Relaxed crystal structures

KNbS2 (P63/mmc), relaxed in r2SCAN:
{"group": "P6_3/mmc", "cell": {"a": 3.478, "c": 15.333}, "sites": [["K", "2a", 0, 0, 0], ["Nb", "2d", "1/3", "2/3", 0.75], ["S", "4f", "1/3", "2/3", 0.1504]]}

SrNbON (P63mc), relaxed in r2SCAN:
{"group": "P6_3mc", "cell": {"a": 3.159, "c": 11.995}, "sites": [["Sr", "2a", 0, 0, 0], ["Nb", "2b", "1/3", "2/3", 0.7587], ["O", "2b", "1/3", "2/3", 0.1467], ["N", "2b", "1/3", "2/3", 0.3613]]}

NbIrGe (F-43m), relaxed in r2SCAN:
{"group": "F-43m", "cell": {"a": 5.987}, "sites": [["Nb", "4a", 0, 0, 0], ["Ge", "4b", 0.5, 0.5, 0.5], ["Ir", "4c", 0.25, 0.25, 0.25]]}

KNbO2 (P63/mmc), relaxed in r2SCAN:
{"group": "P6_3/mmc", "cell": {"a": 2.995, "c": 13.133}, "sites": [["K", "2a", 0, 0, 0], ["Nb", "2b", 0, 0, 0.25], ["O", "4f", "1/3", "2/3", 0.1514]]}

RbNbS2 (P63/mmc), relaxed in r2SCAN:
{"group": "P6_3/mmc", "cell": {"a": 3.486, "c": 16.149}, "sites": [["Rb", "2a", 0, 0, 0], ["Nb", "2b", 0, 0, 0.25], ["S", "4f", "1/3", "2/3", 0.1554]]}

KNbO2 (R-3m), relaxed in r2SCAN:
{"group": "R-3m", "cell": {"a": 3.06, "c": 19.065}, "sites": [["K", "3a", 0, 0, 0], ["Nb", "3b", 0, 0, 0.5], ["O", "6c", 0, 0, 0.2327]]}
